Relaxed structures from a DFT study of Pb on Nb's site in Nb (Im-3m)

They can include metastable forms and reference structures, such as a clean host or a free molecule. Learned potentials proposed many of the starting structures, and made any amorphous part.

A periodic cell (Nb215Pb), relaxed in r2SCAN:
216
Lattice="-9.9131 9.9131 9.9131 9.9131 -9.9131 9.9131 9.9131 9.9131 -9.9131" pbc="T T T"
Nb 8.197 8.197 -8.197
Nb 6.581 6.581 -6.581
Nb 9.913 6.6 -6.6
Nb 6.6 9.913 -6.6
Nb 4.957 4.957 -4.957
Nb 8.265 4.954 -4.954
Nb 11.561 4.954 -4.954
Nb 4.954 8.265 -4.954
Nb 8.266 8.266 -4.957
Nb 4.954 11.561 -4.954
Nb 3.332 3.332 -3.332
Nb 6.614 3.3 -3.3
Nb 9.913 3.302 -3.302
Nb 13.212 3.3 -3.3
Nb 3.3 6.614 -3.3
Nb 6.613 6.613 -3.299
Nb 9.913 6.607 -3.3
Nb 3.302 9.913 -3.302
Nb 6.607 9.913 -3.3
Nb 3.3 13.212 -3.3
Nb 1.716 1.716 -1.716
Nb 8.259 1.653 -1.653
Nb 11.567 1.653 -1.653
Nb 8.263 4.957 -1.65
Nb 11.563 4.957 -1.65
Nb 1.653 8.259 -1.653
Nb 4.957 8.263 -1.65
Nb 8.26 8.26 -1.654
Nb 1.653 11.567 -1.653
Nb 4.957 11.563 -1.65
Nb 4.957 1.647 -1.647
Nb 14.87 1.647 -1.647
Nb 1.647 4.957 -1.647
Nb 4.959 4.959 -1.648
Nb 1.647 14.87 -1.647
Pb 0 0 0
Nb 3.307 0 0
Nb 6.627 0 0
Nb 9.913 0 0
Nb 13.199 0 0
Nb 16.519 0 0
Nb 0 3.307 0
Nb 3.313 3.313 0
Nb 6.613 3.306 0
Nb 9.913 3.306 0
Nb 13.213 3.306 0
Nb 0 6.627 0
Nb 3.306 6.613 0
Nb 6.611 6.611 0
Nb 9.913 6.607 0
Nb 0 9.913 0
Nb 3.306 9.913 0
Nb 6.607 9.913 0
Nb 0 13.199 0
Nb 3.306 13.213 0
Nb 0 16.519 0
Nb 4.957 -1.647 1.647
Nb 14.87 -1.647 1.647
Nb 4.957 1.647 1.647
Nb 14.87 1.647 1.647
Nb -1.647 4.957 1.647
Nb 1.647 4.957 1.647
Nb 4.959 4.959 1.648
Nb -1.647 14.87 1.647
Nb 1.647 14.87 1.647
Nb 1.716 -1.716 1.716
Nb 8.259 -1.653 1.653
Nb 11.567 -1.653 1.653
Nb -1.716 1.716 1.716
Nb 1.716 1.716 1.716
Nb 8.259 1.653 1.653
Nb 11.567 1.653 1.653
Nb 8.263 4.957 1.65
Nb 11.563 4.957 1.65
Nb -1.653 8.259 1.653
Nb 1.653 8.259 1.653
Nb 4.957 8.263 1.65
Nb 8.26 8.26 1.654
Nb -1.653 11.567 1.653
Nb 1.653 11.567 1.653
Nb 4.957 11.563 1.65
Nb 3.332 -3.332 3.332
Nb 6.614 -3.3 3.3
Nb 9.913 -3.302 3.302
Nb 13.212 -3.3 3.3
Nb 0 0 3.307
Nb 3.313 0 3.313
Nb 6.613 0 3.306
Nb 9.913 0 3.306
Nb 13.213 0 3.306
Nb -3.332 3.332 3.332
Nb 0 3.313 3.313
Nb 3.332 3.332 3.332
Nb 6.614 3.3 3.3
Nb 9.913 3.302 3.302
Nb 13.212 3.3 3.3
Nb -3.3 6.614 3.3
Nb 0 6.613 3.306
Nb 3.3 6.614 3.3
Nb 6.613 6.613 3.299
Nb 9.913 6.607 3.3
Nb -3.302 9.913 3.302
Nb 0 9.913 3.306
Nb 3.302 9.913 3.302
Nb 6.607 9.913 3.3
Nb -3.3 13.212 3.3
Nb 0 13.213 3.306
Nb 3.3 13.212 3.3
Nb 4.957 -4.957 4.957
Nb 8.265 -4.954 4.954
Nb 11.561 -4.954 4.954
Nb 8.263 -1.65 4.957
Nb 11.563 -1.65 4.957
Nb 1.647 -1.647 4.957
Nb 4.959 -1.648 4.959
Nb -1.647 1.647 4.957
Nb 1.647 1.647 4.957
Nb 4.959 1.648 4.959
Nb 8.263 1.65 4.957
Nb 11.563 1.65 4.957
Nb -4.957 4.957 4.957
Nb -1.648 4.959 4.959
Nb 1.648 4.959 4.959
Nb 4.957 4.957 4.957
Nb 8.265 4.954 4.954
Nb 11.561 4.954 4.954
Nb -4.954 8.265 4.954
Nb -1.65 8.263 4.957
Nb 1.65 8.263 4.957
Nb 4.954 8.265 4.954
Nb 8.266 8.266 4.957
Nb -4.954 11.561 4.954
Nb -1.65 11.563 4.957
Nb 1.65 11.563 4.957
Nb 4.954 11.561 4.954
Nb 6.581 -6.581 6.581
Nb 9.913 -6.6 6.6
Nb 3.3 -3.3 6.614
Nb 6.613 -3.299 6.613
Nb 9.913 -3.3 6.607
Nb 0 0 6.627
Nb 3.306 0 6.613
Nb 6.611 0 6.611
Nb 9.913 0 6.607
Nb -3.3 3.3 6.614
Nb 0 3.306 6.613
Nb 3.3 3.3 6.614
Nb 6.613 3.299 6.613
Nb 9.913 3.3 6.607
Nb -6.581 6.581 6.581
Nb -3.299 6.613 6.613
Nb 0 6.611 6.611
Nb 3.299 6.613 6.613
Nb 6.581 6.581 6.581
Nb 9.913 6.6 6.6
Nb -6.6 9.913 6.6
Nb -3.3 9.913 6.607
Nb 0 9.913 6.607
Nb 3.3 9.913 6.607
Nb 6.6 9.913 6.6
Nb 8.197 -8.197 8.197
Nb -8.197 8.197 8.197
Nb 8.197 8.197 8.197
Nb 4.954 -4.954 8.265
Nb 8.266 -4.957 8.266
Nb 1.653 -1.653 8.259
Nb 4.957 -1.65 8.263
Nb 8.26 -1.654 8.26
Nb -1.653 1.653 8.259
Nb 1.653 1.653 8.259
Nb 4.957 1.65 8.263
Nb 8.26 1.654 8.26
Nb -4.954 4.954 8.265
Nb -1.65 4.957 8.263
Nb 1.65 4.957 8.263
Nb 4.954 4.954 8.265
Nb 8.266 4.957 8.266
Nb -4.957 8.266 8.266
Nb -1.654 8.26 8.26
Nb 1.654 8.26 8.26
Nb 4.957 8.266 8.266
Nb 6.6 -6.6 9.913
Nb 3.302 -3.302 9.913
Nb 6.607 -3.3 9.913
Nb 0 0 9.913
Nb 3.306 0 9.913
Nb 6.607 0 9.913
Nb -3.302 3.302 9.913
Nb 0 3.306 9.913
Nb 3.302 3.302 9.913
Nb 6.607 3.3 9.913
Nb -6.6 6.6 9.913
Nb -3.3 6.607 9.913
Nb 0 6.607 9.913
Nb 3.3 6.607 9.913
Nb 6.6 6.6 9.913
Nb 4.954 -4.954 11.561
Nb 1.653 -1.653 11.567
Nb 4.957 -1.65 11.563
Nb -1.653 1.653 11.567
Nb 1.653 1.653 11.567
Nb 4.957 1.65 11.563
Nb -4.954 4.954 11.561
Nb -1.65 4.957 11.563
Nb 1.65 4.957 11.563
Nb 4.954 4.954 11.561
Nb 3.3 -3.3 13.212
Nb 0 0 13.199
Nb 3.306 0 13.213
Nb -3.3 3.3 13.212
Nb 0 3.306 13.213
Nb 3.3 3.3 13.212
Nb 1.647 -1.647 14.87
Nb -1.647 1.647 14.87
Nb 1.647 1.647 14.87
Nb 0 0 16.519
